Relaxed structures from a DFT study of a regular O atom near the interface of amorphous HfO2 on amorphous In3GaZn2O8

They can include metastable forms and reference structures, such as a clean host or a free molecule. Learned potentials proposed many of the starting structures, and made any amorphous part.

A reaction's end (Ga10HHf40In30O160Zn20, charge +1), relaxed in HSE06:
261
Lattice="11 0 0 0 11 0 0 0 26.6804" pbc="T T T"
In 1.658 9.341 0.178
O 4.311 5.704 0.333
O 5.08 10.952 0.52
Ga 0.853 4.073 0.762
O 3.319 8.25 0.751
In 9.646 1.807 0.947
O 10.528 5.425 0.892
Zn 5.128 1.818 1.109
O 0.299 7.907 1.093
Zn 6.881 7.304 1.404
O 7.019 5.228 1.462
O 7.478 9.626 1.462
O 8.822 7.313 1.554
In 9.618 9.391 1.769
In 1.962 0.979 1.927
O 0.624 2.596 1.924
In 4.843 9.362 1.887
O 0.713 10.284 1.89
O 1.872 5.119 1.991
H 2.559 7.939 2.064
In 3.744 6.038 2.236
Ga 0.671 6.502 2.248
Zn 7.236 0.335 2.323
In 8.923 5.28 2.354
O 9.25 0.417 2.492
O 3.66 2.062 2.494
O 6.5 2.175 2.548
Zn 6.06 4.011 2.536
O 9.216 3.231 2.773
O 5.305 7.42 2.75
O 2.213 7.547 2.936
O 3.129 10.334 2.893
O 5.809 10.521 3.5
O 10.569 6.064 3.637
O 4.703 4.771 3.651
In 1.462 9.371 3.707
Zn 4.279 0.614 3.829
O 10.258 9.132 3.874
Zn 7.855 2.417 3.982
Zn 3.425 3.245 4.014
In 0.104 3.4 3.961
O 7.955 5.635 4.247
O 0.723 1.281 4.302
In 9.956 0.159 4.525
In 5.81 6.569 4.691
In 9.263 7.407 4.676
O 1.912 3.956 4.892
O 7.294 8.089 4.85
O 8.009 0.662 4.958
In 6.659 9.918 5.334
O 3.534 1.488 5.375
O 9.895 3.705 5.612
O 3.816 6.941 5.612
O 7.133 3.11 5.68
O 1.81 9.228 5.708
Ga 8.167 4.654 5.845
O 4.691 9.805 6.204
In 1.526 1.236 6.254
In 2.625 5.324 6.306
O 6.362 5.532 6.375
O 10.671 0.073 6.525
Ga 3.358 8.511 6.482
O 9.892 7.968 6.552
Ga 4.271 0.506 6.833
Zn 5.579 3.654 6.911
In 7.636 1.43 6.972
Zn 0.319 9.201 6.988
O 7.4 10.372 7.215
O 5.575 1.627 7.385
O 8.864 5.334 7.43
O 3.882 4.299 7.519
O 1.026 5.575 7.515
In 10.6 4.012 7.674
O 2.739 0.329 7.783
O 0.874 2.307 7.934
Ga 9.159 7.072 7.941
O 9.101 2.331 8.057
Zn 6.388 6.081 8.195
O 2.856 8.154 8.218
In 10.326 0.598 8.576
O 7.55 7.579 8.736
O 6.366 4.107 8.823
O 0.514 9.795 8.861
Zn 1.486 6.773 9.016
In 7.042 9.684 9.109
O 10.407 7.049 9.292
Zn 5.428 1.339 9.413
Zn 2.117 2.017 9.397
In 2.669 9.841 9.484
In 4.338 4.492 9.582
O 4.989 10.415 9.559
O 7.304 1.241 9.694
In 8.049 3.369 9.746
O 9.064 10.06 9.723
O 10.047 4.258 9.79
O 5.287 6.444 9.84
O 3.999 2.481 9.884
O 2.679 5.681 10.252
Ga 10.522 8.824 10.262
O 10.438 1.228 10.518
O 2.322 0.484 10.697
O 1.321 8.035 10.707
Ga 9.804 5.93 10.781
In 7.018 7.076 11.009
In 3.788 7.208 11.142
O 6.63 9.096 11.142
In 8.539 0.598 11.246
O 1.655 2.991 11.192
O 8.019 5.287 11.165
O 9.163 7.689 11.331
O 3.558 9.175 11.526
Ga 5.152 10.151 11.542
In 10.613 3.054 11.597
Zn 0.782 0.405 11.846
O 8.511 2.718 11.754
In 3.575 1.945 11.925
O 4.054 4.094 12.096
In 2.037 4.812 12.111
O 10.819 9.709 12.081
O 5.429 0.906 12.206
O 10.878 5.25 12.166
O 5.415 6.775 12.548
In 1.325 8.334 12.783
Zn 8.042 4.226 12.898
O 8.065 10.713 13.014
O 10.826 1.536 13.149
In 9.135 8.82 13.091
O 2.614 6.619 13.165
Ga 4.978 5.122 13.271
O 2.604 1.016 13.537
O 5.2 9.88 13.659
O 6.388 4.107 13.791
O 1.234 3.955 13.948
O 10.703 7.505 13.857
Zn 5.877 8.078 13.985
O 7.735 7.764 14.092
Hf 6.362 0.437 14.208
Zn 3.37 10.388 14.331
O 9.191 4.61 14.41
Hf 10.964 5.594 14.376
Zn 9.787 0.761 14.696
Hf 1.19 2.052 14.682
O 2.231 8.784 14.656
O 4.316 5.321 15.003
O 5.201 1.94 15.083
Hf 3.132 7.015 15.349
O 8.074 0.469 15.379
O 0.492 10.978 15.384
Zn 8.277 6.736 15.569
O 10.445 2.469 15.656
O 4.888 8.001 15.666
Hf 5.819 3.912 15.764
O 1.476 5.94 15.823
O 2.459 2.402 16.229
O 5.865 10.787 16.182
O 9.994 5.966 16.253
O 3.116 10.741 16.283
O 7.477 2.819 16.377
Hf 9.244 3.883 16.435
O 6.949 5.462 16.382
Hf 1.365 9.759 16.665
Hf 4.338 1.234 16.843
O 7.626 7.95 17.064
Hf 5.801 8.953 17.202
Hf 7.772 0.931 17.31
O 4.673 3.403 17.336
O 2.492 7.852 17.277
O 10.79 8.31 17.37
O 0.12 4.132 17.602
Hf 0.628 6.434 17.646
O 9.455 10.703 17.659
Hf 1.997 3.33 17.913
O 9.234 2.097 18.238
O 8.614 4.671 18.22
O 5.936 1.284 18.326
Hf 7.064 6.042 18.349
Hf 9.032 8.827 18.333
O 5.292 7.408 18.425
O 4.48 9.91 18.529
O 7.209 10.037 18.521
O 1.28 10.693 18.464
O 3.354 1.909 18.676
O 2.163 5.2 18.71
O 0.886 2.148 19.125
Hf 10.472 0.584 19.22
O 5.961 4.835 19.336
Hf 5.235 3.015 19.437
Hf 10.029 3.697 19.434
Hf 3.588 8.16 19.367
O 10.662 5.896 19.509
O 8.328 7.213 19.505
O 1.473 7.737 19.741
O 10.012 9.51 19.98
Hf 5.879 10.703 20.027
Hf 2.486 0.685 20.075
O 6.808 2.467 20.522
Hf 1.501 5.799 20.629
O 4.502 1.04 20.727
O 9.818 1.958 20.699
O 8.703 4.521 20.745
O 3.596 6.588 20.651
O 2.699 9.719 20.735
O 5.056 9.04 20.917
O 0.627 0.202 20.994
O 0.473 4.006 21.03
O 4.271 3.696 21.133
Hf 9.27 6.366 21.144
Hf 0.684 9.091 21.18
O 7.301 10.649 21.386
O 2.291 1.93 21.709
O 0.079 6.995 21.884
Hf 7.467 3.51 22.008
Hf 0.312 2.159 22.06
O 8.002 7.615 22.125
Hf 4.36 5.496 22.2
O 6.371 5.222 22.393
O 2.235 5.646 22.529
Hf 4.143 2.152 22.631
Hf 3.884 9.134 22.589
Hf 8.15 9.533 22.683
O 1.941 8.568 22.817
O 10.172 9.415 22.777
O 4.181 0.028 23.126
O 8.802 5.361 23.103
O 6.176 2.376 23.267
O 8.872 2.626 23.287
O 4.759 7.364 23.296
O 4.016 4.053 23.609
O 0.585 0.688 23.71
O 0.411 3.255 23.814
Hf 7.201 6.593 23.804
Hf 1.324 6.872 23.81
O 8.582 10.93 24.236
O 7.199 8.656 24.295
Hf 9.706 4.203 24.537
O 3.211 1.852 24.554
Hf 10.474 10.266 24.649
Hf 7.515 1.716 24.681
O 6.121 0.211 24.935
O 10.876 5.938 24.879
O 3.716 9.206 24.887
O 5.711 5.794 25.033
O 2.764 6.291 25.061
Hf 1.164 1.91 25.248
O 0.556 8.53 25.205
Hf 4.129 0.13 25.251
O 8.046 3.509 25.511
O 8.339 6.288 25.505
Hf 3.866 4.271 25.577
Hf 4.41 7.366 25.617
Hf 7.248 9.901 26.095
O 10.862 0.554 26.183
O 10.602 3.123 26.22
O 9.257 9.157 26.176
O 2.17 3.501 26.291
Zn 6.741 4.669 26.314
Hf 9.964 7.136 26.313
O 5.281 3.116 26.381
O 2.401 0.356 26.512
O 7.951 0.948 26.628
O 5.938 8.309 26.66
